Relaxed structures: P63/mmc Lu(0001) on Fm-3m MgO(100)

5 cells of Lu(0001) on 6 of MgO(100), with [1-100] along [011]; the film is strained by +1.5% and −2.4% in the plane and +0.3% along its normal. The learned potential PET-MAD placed the film on the substrate, for up to three pairs of terminations. DFT then relaxed up to 6 Å on each side of the interface, with the rest of the substrate held and the rest of the film rigid, and the same atoms of each slab alone.

The interface (Lu25Mg54O54), relaxed in r2SCAN+rVV10:
133
Lattice="-5.9181 0 0 -2.9591 -8.8772 0 0 0 44.8" pbc="T T F"
O -7.4 -7.398 7.293
O -4.441 -7.398 7.293
Mg -5.921 -5.918 7.309
Mg -2.962 -5.918 7.309
O -4.441 -4.439 7.293
O -1.482 -4.439 7.293
Mg -5.921 -2.959 7.309
Mg -2.962 -2.959 7.309
O -4.441 -1.48 7.293
O -1.482 -1.48 7.293
Mg -2.962 0 7.309
Mg -0.003 0 7.309
Mg -7.4 -7.398 9.397
Mg -4.441 -7.398 9.397
O -5.921 -5.919 9.416
O -2.962 -5.919 9.416
Mg -4.441 -4.439 9.397
Mg -1.482 -4.439 9.397
O -5.921 -2.96 9.416
O -2.962 -2.96 9.416
Mg -4.441 -1.48 9.397
Mg -1.482 -1.48 9.397
O -2.962 -0.001 9.416
O -0.003 -0.001 9.416
O -7.399 -7.398 11.509
O -4.44 -7.398 11.509
Mg -5.92 -5.918 11.492
Mg -2.961 -5.918 11.492
O -4.44 -4.439 11.509
O -1.481 -4.439 11.509
Mg -5.92 -2.959 11.492
Mg -2.961 -2.959 11.492
O -4.44 -1.48 11.509
O -1.481 -1.48 11.509
Mg -2.961 0 11.492
Mg -0.002 0 11.492
Mg -7.398 -7.398 13.592
Mg -4.439 -7.398 13.592
O -5.918 -5.918 13.592
O -2.959 -5.918 13.592
Mg -4.439 -4.439 13.592
Mg -1.48 -4.439 13.592
O -5.918 -2.959 13.592
O -2.959 -2.959 13.592
Mg -4.439 -1.48 13.592
Mg -1.48 -1.48 13.592
O -2.959 0 13.592
O 0 0 13.592
O -7.398 -7.398 15.684
O -4.439 -7.398 15.684
Mg -5.918 -5.918 15.684
Mg -2.959 -5.918 15.684
O -4.439 -4.439 15.684
O -1.48 -4.439 15.684
Mg -5.918 -2.959 15.684
Mg -2.959 -2.959 15.684
O -4.439 -1.48 15.684
O -1.48 -1.48 15.684
Mg -2.959 0 15.684
Mg 0 0 15.684
Mg -7.398 -7.398 17.777
Mg -4.439 -7.398 17.777
O -5.918 -5.918 17.777
O -2.959 -5.918 17.777
Mg -4.439 -4.439 17.777
Mg -1.48 -4.439 17.777
O -5.918 -2.959 17.777
O -2.959 -2.959 17.777
Mg -4.439 -1.48 17.777
Mg -1.48 -1.48 17.777
O -2.959 0 17.777
O 0 0 17.777
Mg -8.871 -8.874 19.876
Mg -5.921 -8.874 19.876
O -7.396 -7.398 19.877
O -4.438 -7.398 19.89
Mg -5.921 -5.922 19.876
Mg -2.953 -5.922 19.875
O -7.396 -4.437 19.873
O -4.437 -4.446 19.877
Mg -5.917 -2.959 19.868
Mg -2.958 -2.959 19.869
O -4.437 -1.481 19.874
O -1.478 -1.472 19.877
Mg -7.395 -7.397 21.998
Mg -4.437 -7.397 21.986
O -5.942 -5.916 21.994
O -2.93 -5.916 21.988
Mg -4.435 -4.453 21.962
Mg -7.396 -4.444 21.963
O -5.916 -2.962 21.958
O -2.955 -2.957 21.959
Mg -4.437 -1.476 21.963
Mg -1.476 -1.466 21.962
O -5.889 -0.002 21.988
O -2.983 -0.003 21.994
O -4.429 -7.399 24.007
O -4.427 -4.429 23.991
Mg -5.912 -2.968 24.016
Mg -2.953 -2.951 24.018
O -1.469 -1.488 23.995
Mg -5.864 -5.909 24.137
Mg -3.004 -5.907 24.118
Mg -2.908 -0.009 24.127
Mg -0.043 -0.011 24.117
O -7.403 -7.398 24.241
O -1.484 -4.379 24.224
O -4.443 -1.54 24.219
Lu -7.394 -7.407 26.523
Lu -1.476 -4.087 26.535
Lu -4.447 -1.847 26.535
Lu -1.519 -0.386 27.029
Lu -4.48 -5.549 27.057
Lu -2.494 -5.679 29.543
Lu -5.524 -3.82 29.518
Lu -2.569 -2.171 29.483
Lu -5.463 -0.319 29.544
Lu -5.498 -7.434 29.558
Lu -7.493 -7.43 32.265
Lu -4.534 -5.655 32.265
Lu -1.575 -3.88 32.265
Lu -4.534 -2.104 32.265
Lu -1.575 -0.329 32.265
Lu -5.458 -7.434 34.988
Lu -2.499 -5.658 34.988
Lu -5.458 -3.883 34.988
Lu -2.499 -2.108 34.988
Lu -5.458 -0.332 34.988
Lu -7.503 -7.44 37.629
Lu -4.544 -5.665 37.629
Lu -1.585 -3.89 37.629
Lu -4.544 -2.114 37.629
Lu -1.585 -0.339 37.629

The strained slab of P63/mmc Lu(0001) alone (Lu25), relaxed in r2SCAN+rVV10:
25
Lattice="-5.9181 0 0 -2.9591 -8.8772 0 0 0 24" pbc="T T F"
Lu -7.453 -7.404 6.526
Lu -4.494 -5.629 6.526
Lu -1.535 -3.853 6.526
Lu -4.494 -2.078 6.526
Lu -1.535 -0.303 6.526
Lu -5.42 -7.415 9.243
Lu -2.461 -5.64 9.243
Lu -5.42 -3.864 9.243
Lu -2.461 -2.089 9.243
Lu -5.42 -0.313 9.243
Lu -7.452 -7.413 12
Lu -4.493 -5.638 12
Lu -1.534 -3.862 12
Lu -4.493 -2.087 12
Lu -1.534 -0.312 12
Lu -5.417 -7.417 14.723
Lu -2.458 -5.641 14.723
Lu -5.417 -3.866 14.723
Lu -2.458 -2.091 14.723
Lu -5.417 -0.315 14.723
Lu -7.462 -7.423 17.365
Lu -4.503 -5.648 17.365
Lu -1.544 -3.873 17.365
Lu -4.503 -2.097 17.365
Lu -1.544 -0.322 17.365
